Relaxed point defects in ScNiSi2 (Cmcm)

Each is one defect in a periodic cell, named by the atoms that it adds and removes. Nearby atoms may have rearranged, and its site needn't be the most stable one. Unless it was free, the lattice is the bulk crystal's, which may come from another functional.

One Sc vacancy (Ni18Sc17Si36), relaxed in r2SCAN+rVV10:
71
Lattice="-5.5871 -8.3114 0 0 -16.6228 0 0 0 11.3376" pbc="T T T"
Si -3.726 -20.829 0.945
Si -1.877 -17.295 0.945
Sc -3.68 -14.934 0.945
Si -1.861 -12.518 0.945
Ni -3.733 -11.166 0.945
Ni 0 -11.192 0.945
Si -3.71 -8.984 0.945
Si 0 -9.006 0.945
Sc -1.908 -6.622 0.945
Si 0 -4.182 0.945
Ni -1.854 -2.854 0.945
Sc -3.736 -18.365 2.828
Si -1.752 -15.94 2.803
Si 0 -12.484 2.835
Si -3.737 -12.446 2.831
Sc -1.851 -10.053 2.828
Si 0 -7.66 2.823
Si -3.835 -7.629 2.803
Ni 0 -5.473 2.835
Si -1.85 -4.134 2.831
Sc 0 -1.707 2.838
Ni -3.702 -22.067 2.862
Ni -1.885 -13.755 2.862
Si -3.722 -20.78 4.732
Si -1.879 -17.277 4.701
Sc -3.719 -14.945 4.71
Sc 0 -14.892 4.726
Si -1.865 -12.469 4.732
Ni -3.729 -11.157 4.726
Ni 0 -11.162 4.726
Si -3.708 -8.965 4.701
Si 0 -8.978 4.722
Sc -1.869 -6.634 4.71
Si 0 -4.177 4.725
Ni -1.858 -2.846 4.726
Ni -3.72 -22.08 6.614
Sc -3.73 -18.328 6.614
Si -1.862 -15.962 6.614
Ni -1.867 -13.768 6.614
Si -3.733 -12.45 6.614
Si 0 -12.448 6.614
Sc -1.857 -10.017 6.614
Si -3.725 -7.651 6.614
Si 0 -7.647 6.614
Ni 0 -5.465 6.614
Si -1.854 -4.139 6.614
Sc 0 -1.689 6.614
Si -3.722 -20.78 8.495
Si -1.879 -17.277 8.526
Sc -3.719 -14.945 8.517
Sc 0 -14.892 8.501
Si -1.865 -12.469 8.495
Ni -3.729 -11.157 8.501
Ni 0 -11.162 8.502
Si -3.708 -8.965 8.526
Si 0 -8.978 8.505
Sc -1.869 -6.634 8.517
Si 0 -4.177 8.502
Ni -1.858 -2.846 8.501
Ni -3.702 -22.067 10.365
Sc -3.736 -18.365 10.399
Si -1.752 -15.94 10.424
Ni -1.885 -13.755 10.365
Si 0 -12.484 10.393
Si -3.737 -12.446 10.396
Sc -1.851 -10.053 10.399
Si 0 -7.66 10.404
Si -3.835 -7.629 10.424
Ni 0 -5.473 10.392
Si -1.85 -4.134 10.396
Sc 0 -1.707 10.389

One Ni vacancy (Ni17Sc18Si36), relaxed in r2SCAN+rVV10:
71
Lattice="-5.5871 -8.3114 0 0 -16.6228 0 0 0 11.3376" pbc="T T T"
Si -3.785 -20.744 0.945
Si -1.846 -17.297 0.945
Sc -3.727 -14.922 0.945
Sc 0 -14.937 0.945
Si -1.802 -12.432 0.945
Ni -3.695 -11.178 0.945
Si 0 -9.099 0.945
Si -3.741 -8.986 0.945
Sc -1.86 -6.611 0.945
Si 0 -4.17 0.945
Ni -1.892 -2.867 0.945
Ni -3.742 -22.067 2.816
Sc -3.721 -18.332 2.827
Si -1.858 -15.951 2.823
Ni -1.845 -13.755 2.816
Si -3.731 -12.463 2.837
Si 0 -12.401 2.772
Sc -1.866 -10.02 2.827
Si 0 -7.668 2.801
Si -3.729 -7.639 2.823
Ni 0 -5.471 2.832
Si -1.856 -4.151 2.837
Sc 0 -1.711 2.831
Si -3.722 -20.804 4.727
Si -1.862 -17.283 4.718
Sc -3.725 -14.928 4.708
Sc 0 -14.915 4.727
Si -1.865 -12.493 4.727
Ni -3.727 -11.163 4.722
Ni 0 -11.169 4.689
Si -3.725 -8.971 4.718
Si 0 -8.974 4.718
Sc -1.862 -6.617 4.708
Si 0 -4.177 4.716
Ni -1.86 -2.851 4.722
Ni -3.726 -22.082 6.614
Sc -3.724 -18.318 6.614
Si -1.867 -15.956 6.614
Ni -1.861 -13.77 6.614
Si -3.719 -12.448 6.614
Si 0 -12.436 6.614
Sc -1.863 -10.007 6.614
Si -3.72 -7.645 6.614
Si 0 -7.646 6.614
Ni 0 -5.454 6.614
Si -1.868 -4.136 6.614
Sc 0 -1.683 6.614
Si -3.722 -20.804 8.5
Si -1.862 -17.283 8.509
Sc -3.725 -14.928 8.52
Sc 0 -14.915 8.5
Si -1.865 -12.493 8.5
Ni -3.727 -11.163 8.505
Ni 0 -11.169 8.538
Si -3.725 -8.971 8.509
Si 0 -8.974 8.509
Sc -1.862 -6.617 8.52
Si 0 -4.177 8.511
Ni -1.86 -2.851 8.505
Ni -3.742 -22.067 10.411
Sc -3.721 -18.332 10.4
Si -1.858 -15.951 10.404
Ni -1.845 -13.755 10.411
Si -3.731 -12.463 10.39
Sc -1.866 -10.02 10.4
Si 0 -7.668 10.426
Si -3.729 -7.639 10.404
Ni 0 -5.471 10.395
Si -1.856 -4.151 10.39
Sc 0 -1.711 10.396
Si 0 -12.401 10.455

One Si vacancy (Ni18Sc18Si35), relaxed in r2SCAN+rVV10:
71
Lattice="-5.5871 -8.3114 0 0 -16.6228 0 0 0 11.3376" pbc="T T T"
Si -3.722 -20.743 0.945
Si -1.879 -17.269 0.945
Sc -3.695 -14.892 0.945
Sc 0 -14.883 0.945
Si -1.865 -12.432 0.945
Ni -3.737 -11.148 0.945
Ni 0 -11.147 0.945
Si -3.708 -8.958 0.945
Sc -1.892 -6.581 0.945
Si 0 -4.181 0.945
Ni -1.85 -2.837 0.945
Si 0 -7.818 2.664
Ni -3.725 -22.049 2.831
Si -1.83 -15.933 2.832
Ni -1.862 -13.737 2.831
Si -3.755 -12.465 2.829
Si 0 -12.408 2.843
Si -3.757 -7.621 2.832
Ni 0 -5.543 2.802
Si -1.832 -4.153 2.829
Sc 0 -1.665 2.833
Sc -3.728 -18.35 2.862
Sc -1.859 -10.039 2.862
Si -3.715 -20.784 4.734
Si -1.869 -17.282 4.716
Sc -3.76 -14.951 4.69
Si -1.873 -12.472 4.734
Ni -3.746 -11.164 4.715
Ni 0 -11.157 4.748
Si -3.718 -8.971 4.716
Si 0 -8.955 4.695
Sc -1.827 -6.639 4.69
Si 0 -4.207 4.704
Ni -1.841 -2.853 4.715
Sc 0 -14.906 4.75
Ni -3.703 -22.082 6.614
Sc -3.729 -18.316 6.614
Si -1.883 -15.954 6.614
Ni -1.884 -13.77 6.614
Si 0 -12.468 6.614
Si -3.739 -12.446 6.614
Sc -1.858 -10.004 6.614
Si 0 -7.665 6.614
Si -3.704 -7.643 6.614
Ni 0 -5.476 6.614
Si -1.848 -4.135 6.614
Sc 0 -1.676 6.614
Si -3.715 -20.784 8.493
Si -1.869 -17.282 8.511
Sc -3.76 -14.951 8.538
Sc 0 -14.906 8.477
Si -1.873 -12.472 8.493
Ni -3.746 -11.164 8.513
Ni 0 -11.157 8.479
Si -3.718 -8.971 8.511
Si 0 -8.955 8.532
Sc -1.827 -6.639 8.538
Si 0 -4.207 8.523
Ni -1.841 -2.853 8.513
Ni -3.725 -22.049 10.396
Sc -3.728 -18.35 10.365
Si -1.83 -15.933 10.396
Ni -1.862 -13.737 10.396
Si -3.755 -12.465 10.398
Si 0 -12.408 10.385
Sc -1.859 -10.039 10.365
Si -3.757 -7.621 10.396
Ni 0 -5.543 10.425
Si -1.832 -4.153 10.398
Sc 0 -1.665 10.394
Si 0 -7.818 10.563
